Relaxed surfaces of CuN2O6 (I41/a)

Miller indices refer to the conventional cell with roughly a = 11.9 Å, c = 7.6 Å. A slab's termination, or an adsorbate's site, needn't be the most stable one. Unless it was free, the lattice is the bulk crystal's, which may come from another functional.

A (001) slab (12 Cu, 24 N and 72 O atoms, net moment 12 μB), relaxed in r2SCAN+rVV10 with the first 40 atoms held:
108
Lattice="11.5298 0 0 0 11.5298 0 0 0 26.3346" pbc="T T F"
O 9.793 7.541 11.045
O 1.737 9.753 11.045
O 7.119 7.94 11.149
O 4.411 9.355 11.149
O 1.106 6.911 11.314
O 10.424 10.384 11.314
O 5.544 6.46 11.35
O 5.986 10.835 11.35
N 6.466 7.07 11.813
N 5.064 10.224 11.813
Cu 2.882 8.647 12.173
Cu 8.647 8.647 12.173
N 0.701 7.07 12.534
N 10.828 10.224 12.534
O 11.309 6.46 12.997
O 6.871 6.911 13.033
O 4.659 10.384 13.033
O 0.221 10.835 12.997
O 5.057 1.529 13.136
O 6.472 4.236 13.136
O 1.354 7.94 13.198
O 10.176 9.355 13.198
O 7.952 2.661 13.338
O 3.577 3.104 13.338
O 4.028 7.541 13.302
O 7.502 9.753 13.302
N 4.188 2.181 13.8
N 7.342 3.584 13.8
Cu 5.765 0 14.161
Cu 5.765 5.765 14.161
N 4.188 7.946 14.522
N 7.342 9.349 14.522
O 4.028 1.776 15.021
O 7.502 3.988 15.021
O 7.952 8.426 14.984
O 3.577 8.869 14.984
O 5.057 7.294 15.186
O 6.472 10.001 15.186
O 6.871 1.146 15.289
O 4.659 4.619 15.289
O 0.261 0.787 7.422
O 6.942 2.047 7.423
O 1.895 2.21 7.422
O 9.635 3.554 7.422
O 4.588 3.718 7.423
O 11.269 4.978 7.422
N 1.133 1.367 8.011
N 10.397 4.398 8.011
O 5.276 1.017 8.412
N 6.375 1.489 8.431
N 5.155 4.276 8.431
O 6.254 4.747 8.412
Cu 8.543 2.437 8.538
Cu 2.987 3.328 8.538
O 10.783 7.249 9.152
O 0.747 10.046 9.152
O 1.365 1.191 9.267
O 10.165 4.574 9.267
O 2.259 8.495 9.325
O 9.271 8.8 9.325
O 7.12 1.509 9.487
O 4.41 4.256 9.487
O 9.993 1.666 9.561
O 1.537 4.099 9.561
N 9.914 7.911 9.806
N 1.616 9.384 9.806
Cu 0.127 0.014 10.264
Cu 11.403 5.751 10.264
N 10.122 2.076 10.788
N 1.408 3.689 10.788
O 2.103 2.837 11.257
O 9.427 2.928 11.257
O 11.054 1.495 11.427
O 0.476 4.27 11.427
O 1.388 2.407 14.908
O 10.142 3.358 14.908
O 11.484 0.779 15.078
O 0.046 4.986 15.078
N 0.807 1.475 15.547
N 10.723 4.29 15.547
Cu 8.661 2.755 16.071
Cu 2.868 3.01 16.071
N 6.502 1.267 16.528
N 5.028 4.498 16.528
O 1.216 1.346 16.774
O 10.314 4.419 16.774
O 10.156 7.292 16.848
O 1.373 10.003 16.848
O 5.613 0.624 17.01
O 5.917 5.141 17.01
O 9.838 1.518 17.067
O 1.692 4.247 17.067
O 7.163 2.136 17.182
O 4.366 3.629 17.182
Cu 11.085 5.869 17.797
Cu 0.445 11.426 17.797
N 10.137 8.037 17.903
O 1.865 8.158 17.922
O 9.665 9.137 17.922
N 1.393 9.258 17.903
N 10.014 1.75 18.323
N 1.515 4.015 18.323
O 10.858 0.988 18.913
O 9.435 2.621 18.913
O 2.095 3.144 18.913
O 0.672 4.777 18.913
O 10.694 7.47 18.911
O 0.836 9.825 18.911

A (101) slab (8 Cu, 16 N and 48 O atoms, net moment 6.2 μB), relaxed in r2SCAN+rVV10 with the first 25 atoms held:
72
Lattice="9.0704 0 0 1.7423 8.9015 0 0 0 27.2066" pbc="T T F"
O 7.208 1.914 10.907
N 6.031 2.14 10.941
N 2.051 6.33 11.535
O 9.863 6.14 11.588
N 2.839 0.646 11.878
O 8.371 8.376 11.899
O 5.341 2.096 12.036
O 4.428 8.296 12.054
O 2.823 5.771 12.262
O 7.077 6.726 12.531
N 7.478 7.847 12.674
O 2.835 1.434 12.782
Cu 6.278 1.434 13.615
O 7.249 3.15 13.639
O 7.049 8.62 13.591
O 0.65 1.435 14.448
N 6.82 3.923 14.556
O 7.221 5.044 14.7
O 2.404 5.999 14.969
O 7.214 0.773 15.195
O 0.798 3.474 15.177
O 5.926 3.394 15.331
N 0.645 2.222 15.353
O 4.434 5.63 15.643
N 3.176 5.44 15.696
O 1.497 6.249 6.848
Cu 1.41 4.499 7.566
N 10.18 6.985 7.818
O 3.773 4.389 7.856
O 10.338 8.17 7.853
O 5.873 8.749 8.348
O 4.194 6.374 8.629
O 1.466 3.084 8.782
N 3.979 5.136 8.798
O 9.609 6.315 8.786
N 6.642 8.236 9.118
O 7.897 8.432 9.062
O 5.351 2.43 9.898
N 0.9 3.441 9.909
O 8.846 3.85 9.966
O 3.932 4.734 10.015
O 6.26 7.449 10.069
Cu 8.916 7.325 10.338
Cu 3.476 2.85 10.366
Cu 4.345 7.329 10.36
O 3.018 0.99 10.639
O 2.43 7.184 10.627
O 1.644 3.322 10.935
N 6.508 0.727 16.28
O 5.323 0.905 16.289
O 0.475 1.877 16.586
O 2.802 4.6 16.602
Cu 0.885 4.441 16.894
Cu 5.407 4.495 16.878
O 3.518 8.369 16.909
Cu 9.037 0.019 17.038
O 8.033 4.303 17.145
O 10.252 7.042 17.212
O 7.174 0.493 17.339
N 4.048 8.798 18.046
O 6.358 3.358 18.125
N 7.625 3.524 18.093
O 5.222 8.614 18.228
O 4.925 5.656 18.273
N 10.126 6.656 18.448
O 10.033 5.395 18.6
O 1.52 0.456 18.818
O 8.36 2.99 18.87
O 3.834 3.961 19.13
N 4.103 5.147 19.179
O 10.105 7.426 19.363
O 3.671 5.952 19.982

A (101) slab (16 Cu, 32 N and 96 O atoms, net moment 14.6 μB), relaxed in r2SCAN+rVV10 with the first 54 atoms held:
144
Lattice="9.0704 0 0 -3.4846 17.803 0 0 0 27.2307" pbc="T T F"
O 1.521 2.195 10.907
N 1.517 3.394 10.941
O -0.222 11.097 10.907
N -0.226 12.295 10.941
N 4.864 8.105 11.535
N 3.122 17.006 11.535
O 6.178 0.401 11.588
O 4.435 9.303 11.588
O 8.085 2.295 11.899
N -0.563 6.239 11.878
O 6.343 11.197 11.899
N -2.305 15.141 11.878
O 1.34 4.063 12.036
O -0.402 12.964 12.036
O 7.25 6.149 12.054
O 5.507 15.051 12.054
O 4.463 7.24 12.262
O 2.721 16.141 12.262
O 6.218 3.249 12.531
O 4.476 12.15 12.531
N 7.395 3.07 12.674
N 5.653 11.972 12.674
O 0.209 6.395 12.782
O -1.533 15.296 12.782
O 2.742 2.393 13.639
Cu 0.871 3.016 13.615
O 8.071 3.64 13.591
O 0.999 11.295 13.639
Cu -0.871 11.918 13.615
O 6.329 12.541 13.591
O -0.209 8.54 14.448
O -1.952 17.441 14.448
N 3.418 2.962 14.556
N 1.676 11.864 14.556
O 4.595 2.784 14.7
O 2.853 11.686 14.7
O 4.607 7.694 14.969
O 2.865 16.596 14.969
O 0.402 1.97 15.195
O 1.821 8.785 15.177
O -1.34 10.872 15.195
O 0.078 17.687 15.177
O 2.727 3.738 15.331
O 0.985 12.639 15.331
N 0.563 8.695 15.353
N -1.18 17.597 15.353
O 4.635 5.631 15.643
O 2.893 14.533 15.643
N 4.206 6.83 15.696
N 2.464 15.731 15.696
N 0.226 2.639 16.29
O 0.222 3.838 16.324
N -1.517 11.541 16.29
O -1.521 12.739 16.324
O 4.698 8.646 6.812
O 2.767 17.407 7.157
Cu 2.978 8.414 7.596
O 3.295 6.161 7.846
N 5.345 9.148 7.794
O 6.534 9.225 7.839
O 1.634 14.403 7.855
N 6.872 0.173 8.033
O 8.086 0.169 8.174
O 7.963 4.814 8.354
O 6.278 13.688 8.36
O 5.32 6.049 8.616
O 3.618 14.824 8.622
O -0.407 16.367 8.586
N 4.068 6.038 8.786
O 1.576 8.108 8.798
O 4.562 9.552 8.768
N 2.358 14.678 8.766
O 6.138 0.836 8.913
O 8.049 2.777 9.094
N 7.61 3.964 9.127
O 6.298 11.638 9.066
N 5.895 12.852 9.127
O 3.234 0.661 9.153
N -0.18 17.294 9.407
O 1.668 4.121 9.9
N 1.825 8.701 9.941
O -0.079 13.004 9.897
O 3.659 5.949 9.997
O 2.034 9.878 10.021
O 1.936 14.85 9.98
O 6.752 4.196 10.073
O 5.061 13.089 10.081
Cu -0.007 14.955 10.244
Cu 7.128 1.56 10.348
Cu 5.406 10.464 10.335
Cu 4.551 14.961 10.34
Cu 1.722 6.035 10.361
Cu 6.286 6.044 10.353
O -0.191 6.132 10.641
O 5.774 7.896 10.629
O -1.933 15.04 10.643
O 4.028 16.805 10.635
O 0.149 16.881 10.599
O 1.835 7.925 10.948
O 7.235 7.009 16.283
O 3.297 7.038 16.602
O 0.191 8.802 16.59
O 1.558 15.932 16.596
O 5.437 15.857 16.632
O -1.552 17.697 16.587
Cu 3.664 4.47 16.895
Cu -1.722 8.899 16.87
Cu 2.785 8.89 16.878
Cu 1.943 13.374 16.883
Cu 1.035 17.777 16.891
Cu -3.478 17.782 16.987
O 4.009 1.845 17.149
O 7.037 5.057 17.21
O 5.412 8.986 17.233
O 2.319 10.738 17.158
O 7.134 0.084 17.251
O 0.079 1.931 17.334
N 7.245 6.233 17.29
O -1.668 10.813 17.331
N 5.766 15.443 17.824
N 3.175 2.082 18.104
N 1.461 10.971 18.104
O 1.021 12.157 18.137
O 5.837 14.274 18.078
O 2.772 3.296 18.165
O 2.932 14.099 18.317
O 7.494 6.827 18.433
N 5.002 8.896 18.445
N 6.712 0.256 18.465
O 4.508 5.383 18.463
O 5.452 0.11 18.608
O 3.75 8.886 18.614
O -3.077 16.371 18.645
O 2.793 1.247 18.871
O 1.107 10.121 18.877
O 0.985 14.766 19.057
N 2.198 14.762 19.197
O 7.436 0.532 19.376
O 2.537 5.709 19.392
N 3.725 5.786 19.437
O 5.775 8.773 19.384
Cu 6.093 6.521 19.635
O 2.819 15.33 20.073
O 4.373 6.288 20.419
